Relaxed structures from a DFT study of the aqueous equilibrium [Sn(OH)6]²⁻ + C2H4O2 ⇌ [Sn(C2H3O2)(OH)5]²⁻ + H2O; ligand, in any protonation state: acetate

They can include metastable forms and fragments. Learned potentials proposed many of the starting structures.

A dissolved species (2 C, 8 H, 7 O and 1 Sn atoms, charge -2, singlet), relaxed in B3LYP-D4 in a continuum of water:
18
pbc="F F F"
Sn 0.72 0.937 0.81
O -0.221 -0.741 -0.329
C -0.896 -0.726 -1.425
C -1.423 -2.073 -1.874
O -1.122 0.3 -2.1
H -0.582 -2.772 -2.002
H -2.076 -2.489 -1.09
H -1.983 -1.992 -2.814
O 1.677 2.357 1.971
O 2.495 0.497 -0.172
O 0.266 2.274 -0.684
O -1.151 1.303 1.651
O 1.095 -0.55 2.216
H 1.03 2.786 2.552
H 2.955 -0.205 0.313
H -0.263 1.762 -1.331
H -1.263 0.723 2.419
H 0.742 -1.392 1.892

A dissolved species (2 C, 8 H, 7 O and 1 Sn atoms, charge -2, singlet), relaxed in B3LYP-D4 in a continuum of water:
18
pbc="F F F"
Sn -1.149 0.526 0.425
O 0.773 -0.095 -0.5
C 1.347 -1.247 -0.526
C 2.68 -1.284 -1.244
O 0.873 -2.284 -0.015
H 3.13 -2.284 -1.202
H 3.363 -0.548 -0.793
H 2.532 -0.99 -2.296
O -0.651 2.451 -0.183
O -1.642 -1.422 0.86
O -2.02 0.293 -1.445
O 0.049 0.742 2.12
O -2.886 1.108 1.402
H -0.116 2.866 0.51
H -2.993 2.068 1.324
H -1.923 1.116 -1.947
H -0.843 -1.94 0.63
H -0.524 0.924 2.879

A dissolved species with 12 outer waters (2 C, 32 H, 19 O and 1 Sn atoms, charge -2, singlet), relaxed in B3LYP-D4 in a continuum of water:
54
pbc="F F F"
Sn 0.263 0.693 0.22
O 2.199 -0.031 -0.501
C 2.601 -1.239 -0.678
C 4.021 -1.386 -1.172
O 1.896 -2.247 -0.445
H 4.231 -2.416 -1.483
H 4.702 -1.111 -0.35
H 4.207 -0.689 -2.001
O 0.882 2.572 -0.455
O -0.321 -1.203 0.788
O -0.522 0.349 -1.658
O 1.373 0.989 1.975
O -1.464 1.435 1.088
H 1.673 2.863 0.039
H -1.55 2.389 0.892
H -0.141 0.971 -2.304
H 0.354 -1.799 0.396
H 0.76 1.196 2.703
O -0.163 -1.687 3.438
H -0.269 -1.54 2.459
H 0.805 -1.595 3.552
O -1.189 4.186 0.126
H -0.927 4.783 0.843
H -0.359 3.69 -0.112
O -3.815 0.175 0.706
H -3.555 -0.769 0.819
H -2.969 0.668 0.883
O 2.628 -1.12 3.042
H 3.192 -0.771 3.747
H 2.217 -0.315 2.617
O -3.251 -2.717 -2.003
H -3.197 -1.729 -2.092
H -2.469 -3.053 -2.465
O -3.125 0.013 -1.982
H -3.483 0.136 -1.07
H -2.139 0.173 -1.878
O -4.291 1.609 -3.869
H -3.878 1.026 -3.183
H -4.878 1.021 -4.367
O 0.97 2.515 -3.121
H 1.792 2.078 -3.388
H 1.041 2.607 -2.131
O -2.737 -2.413 0.764
H -1.84 -1.988 0.755
H -2.911 -2.63 -0.179
O -1.134 0.963 3.781
H -1.347 1.163 2.836
H -0.838 0.026 3.762
O 3.063 2.999 1.467
H 2.497 2.228 1.747
H 3.884 2.6 1.141
O 2.654 -4.822 -0.976
H 2.406 -3.88 -0.809
H 2.452 -4.964 -1.912
